Relaxed surfaces of SrSbBiO6 (P312)

Miller indices refer to the conventional cell with roughly a = 5.4 Å, c = 5.4 Å. A slab's termination, or an adsorbate's site, needn't be the most stable one. Unless it was free, the lattice is the bulk crystal's, which may come from another functional.

A (0001) slab (6 Bi, 36 O, 6 Sb and 6 Sr atoms), relaxed in r2SCAN:
54
Lattice="5.4344 0 0 0 9.4126 0 0 0 31.526" pbc="T T F"
Sr 0.073 0.023 8.199
O 1.666 6.702 9.115
O 1.556 2.787 9.196
O 4.771 4.606 9.24
O 4.34 7.699 9.22
O 2.165 9.379 9.199
O 4.448 1.779 9.295
Bi 0.017 6.232 10.3
Sb 0.007 3.151 10.381
Sb 2.708 7.828 10.365
Bi 2.7 1.607 10.451
O 3.805 3.008 11.542
O 0.755 4.635 11.491
O 3.679 6.484 11.454
O 1.051 7.693 11.477
O 3.387 9.332 11.511
O 0.917 1.776 11.557
Sr 2.728 4.748 13.071
Sr 5.425 9.371 13.085
O 4.497 1.783 14.625
O 1.66 2.996 14.627
O 4.751 4.635 14.633
O 1.743 6.51 14.635
O 4.338 7.67 14.632
O 2.033 9.341 14.626
Bi 2.729 1.567 15.749
Sb 0.014 3.136 15.752
Bi 5.423 6.274 15.777
Sb 2.704 7.842 15.774
O 0.974 1.804 16.891
O 3.814 2.963 16.894
O 0.685 4.635 16.9
O 3.654 6.49 16.901
O 1.057 7.702 16.899
O 3.401 9.341 16.893
Sr 2.727 4.664 18.441
Sr 5.424 0.041 18.455
O 1.667 2.987 20.049
O 4.765 4.626 20.014
O 1.8 6.482 19.969
O 4.346 7.714 19.984
O 1.962 9.341 20.035
O 4.472 1.778 20.072
Bi 0.017 6.313 21.075
Sb 2.71 7.857 21.145
Bi 2.7 1.526 21.226
Sb 0.009 3.121 21.161
O 3.704 6.485 22.231
O 3.811 2.993 22.306
O 0.552 4.673 22.327
O 1.161 7.493 22.33
O 3.38 9.313 22.286
O 1.052 1.996 22.411
Sr 2.645 4.729 23.327

A (0001) slab (3 Bi, 18 O, 3 Sb and 3 Sr atoms), relaxed in r2SCAN with the first 9 atoms held:
27
Lattice="5.4344 0 0 -2.7172 4.7063 0 0 0 29.9714" pbc="T T F"
Sr 0 0 13.075
O -0.955 1.794 14.63
O 1.641 2.982 14.63
O -0.686 4.636 14.63
Bi 2.717 1.569 15.763
Sb 0 3.138 15.763
O 0.955 1.794 16.896
O -1.641 2.982 16.896
O 0.686 4.636 16.896
Sr 0 0 8.748
O -1.168 2.063 8.97
O 1.514 2.663 8.97
O -0.346 4.686 8.97
Sb 0 3.138 10.149
Bi 2.717 1.569 10.415
O 0.636 1.583 11.199
O -1.664 3.364 11.199
O 1.029 4.465 11.199
Sr 0 0 18.563
O -0.992 1.819 19.966
O 1.638 2.938 19.966
O -0.646 4.656 19.966
Sb 0 3.138 21.112
Bi 2.717 1.569 21.226
O 0.907 1.769 22.211
O -1.639 3.037 22.211
O 0.732 4.607 22.211

A (10-11) slab (3 Bi, 18 O, 3 Sb and 3 Sr atoms), relaxed in r2SCAN with the first 9 atoms held:
27
Lattice="5.4344 0 0 2.7172 7.1445 0 0 0 24.8684" pbc="T T F"
O 4.358 4.078 11.241
O 3.403 6.873 11.489
Sb 2.717 5.033 11.87
O 1.762 3.296 12.135
Sr 2.717 0.944 12.461
O 6.511 5.783 12.734
Bi 5.434 4 13.051
O 4.748 2.068 13.537
O 3.672 5.001 13.627
O 4.293 0.063 7.779
O 3.342 2.831 7.882
Sb 2.811 1.169 8.526
O 4.536 6.542 8.532
Sr 5.294 4.036 8.915
O 1.045 1.8 9.215
Bi 2.74 7.095 9.486
O 2.05 5.154 9.982
O 3.745 1.005 10.228
O 1.628 0.976 14.688
O 6.093 3.794 15.04
Sb 5.448 1.926 15.423
O 4.555 0.151 15.701
Sr 2.828 4.97 15.974
O 3.771 2.578 16.311
Bi 2.666 0.756 16.467
O 1.049 1.928 17.109
O 4.851 6.102 17.053

A (2-1-12) slab (6 Bi, 36 O, 6 Sb and 6 Sr atoms), relaxed in r2SCAN:
54
Lattice="7.6437 0 0 0 9.4126 0 0 0 26.1999" pbc="T T F"
O 2.035 1.104 7.543
O 6.481 0.976 7.823
O 3.178 6.016 7.89
O 2.693 7.133 8.284
Bi 7.573 7.75 8.306
Sr 4.061 0.183 8.493
Sb 0.52 1.394 8.566
O 4.763 5.101 8.929
O 5.575 7.793 8.937
O 0.424 3.001 9.514
O 7.505 6.231 9.729
O 0.527 9.235 9.733
Bi 5.596 3.198 9.896
Sr 1.964 4.813 10.231
Sb 5.552 6.333 10.28
O 3.51 2.797 10.437
O 3.625 6.556 10.77
O 3.461 0.042 10.879
O 5.886 4.714 11.353
O 5.689 1.738 11.566
O 5.808 7.561 11.835
Sb 3.768 1.644 12.022
Sr 7.472 0.051 12.317
Bi 3.74 7.927 12.302
O 1.782 1.753 12.401
O 1.431 4.93 12.749
O 1.686 7.78 12.795
O 3.859 3.073 13.405
O 4.114 0.223 13.45
O 3.763 6.459 13.799
Bi 1.805 3.221 13.898
Sr 5.716 4.757 13.883
Sb 1.777 6.35 14.178
O 7.381 2.855 14.365
O 7.499 6.444 14.634
O 7.303 0.007 14.847
O 2.084 4.748 15.321
O 1.92 1.85 15.43
O 2.035 7.503 15.762
Sb 7.636 1.627 15.92
Sr 3.581 0.107 15.969
Bi 7.593 7.904 16.304
O 5.683 1.524 16.471
O 5.018 4.529 16.467
O 5.121 7.708 16.686
O 0.782 0.395 17.271
O 7.613 3.087 17.263
Sb 5.025 6.1 17.634
Sr 1.484 4.889 17.707
O 2.851 2.426 17.916
Bi 5.616 3.044 17.894
O 2.367 1.31 18.31
O 6.708 5.683 18.377
O 3.51 5.81 18.657

A (11-22) slab (6 Bi, 36 O, 6 Sb and 6 Sr atoms), relaxed in r2SCAN:
54
Lattice="7.6437 0 0 0 9.4126 0 0 0 25.6005" pbc="T T F"
O 6.647 9.374 7.538
O 1.629 2.897 7.944
O 1.405 6.549 7.93
O 6.07 6.819 7.922
O 6.028 2.75 7.976
Bi 0.159 1.635 8.175
Sb 0.126 7.848 8.237
Sr 3.99 9.385 8.188
O 1.458 9.346 8.362
O 4.392 4.608 9.565
Sr 1.863 4.776 9.649
O 4.194 1.742 9.813
Sb 5.671 3.1 9.892
Bi 5.662 6.262 9.881
O 4.088 7.689 9.888
O 6.965 4.62 10.149
O 7.263 7.712 10.118
O 7.169 1.758 10.15
O 2.448 9.335 11.535
O 2.273 6.487 11.688
O 2.17 2.976 11.785
Sr 7.551 0.009 11.949
Bi 3.728 1.565 11.869
O 5.295 2.981 11.852
O 5.219 6.493 11.926
Sb 3.737 7.84 11.856
O 5.022 9.338 12.155
O 0.523 4.632 13.446
O 0.326 1.787 13.675
Sb 1.808 3.133 13.744
Sr 5.638 4.716 13.651
Bi 1.817 6.271 13.731
O 0.25 7.687 13.749
O 3.375 7.682 13.815
O 3.272 1.78 13.913
O 3.097 4.629 14.066
O 5.926 3.005 15.482
O 6.02 6.464 15.45
O 6.224 9.327 15.451
Bi 7.527 1.556 15.719
O 1.457 2.982 15.712
Sb 7.518 7.807 15.708
O 1.35 6.448 15.787
Sr 3.682 0.07 15.951
O 1.153 9.314 16.036
O 4.087 4.64 17.238
Sb 5.419 3.142 17.364
Sr 1.555 4.679 17.412
Bi 5.386 6.341 17.426
O 7.161 7.456 17.625
O 4.14 1.843 17.67
O 7.119 2.112 17.678
O 3.916 7.604 17.656
O 6.541 4.668 18.063
